Relaxed structures from a DFT study of a free-standing (100) film of 4 cation layers cut from cubic (Fm-3m) ZrO2; bare

They can include metastable forms, forms that only their symmetry keeps from distorting, and reference structures, such as a clean host or a free molecule. Many lattices were held, and may come from another functional. Learned potentials proposed many of the starting structures, and made any amorphous part.

A film (16 O and 8 Zr atoms), relaxed in r2SCAN+rVV10:
24
Lattice="5.0797 0 0 0 5.0797 0 0 0 24" pbc="T T F"
O 1.256 3.792 6.976
O 4.017 1.337 7.307
Zr 2.51 2.608 7.959
Zr 0.086 5.015 8.144
O 1.689 0.998 8.775
O 3.8 3.701 9.115
O 1.281 3.653 9.533
O 4.428 0.897 10.121
Zr 2.531 5.034 10.545
Zr 0.056 2.644 10.843
O 2.122 1.807 11.244
O 3.706 3.867 12.002
O 1.166 4.279 12.001
O 0.211 1.808 12.76
Zr 2.276 2.644 13.162
Zr 4.88 5.033 13.456
O 2.985 0.898 13.883
O 1.05 3.654 14.469
O 3.61 3.7 14.887
O 0.642 0.998 15.226
Zr 2.245 5.016 15.857
Zr 4.9 2.607 16.041
O 3.394 1.338 16.698
O 1.074 3.793 17.024

A film (16 O and 8 Zr atoms), relaxed in r2SCAN+rVV10:
24
Lattice="5.0797 0 0 0 5.0797 0 0 0 23.8" pbc="T T F"
O 1.267 1.273 6.989
O 3.807 3.813 6.989
Zr 5.077 0.003 7.927
Zr 2.537 2.543 7.927
O 3.807 1.272 8.856
O 1.267 3.812 8.856
O 1.267 1.273 9.616
O 3.807 3.813 9.616
Zr 2.539 0.005 10.579
Zr -0.001 2.545 10.579
O 3.807 1.277 11.558
O 1.267 3.817 11.558
O 1.267 1.277 12.242
O 3.807 3.817 12.242
Zr 0 0.005 13.221
Zr 2.54 2.545 13.221
O 3.811 1.277 14.184
O 1.271 3.817 14.185
O 1.272 1.277 14.944
O 3.812 3.817 14.944
Zr 2.541 0.007 15.873
Zr 0.001 2.547 15.873
O 3.811 1.277 16.811
O 1.271 3.817 16.811
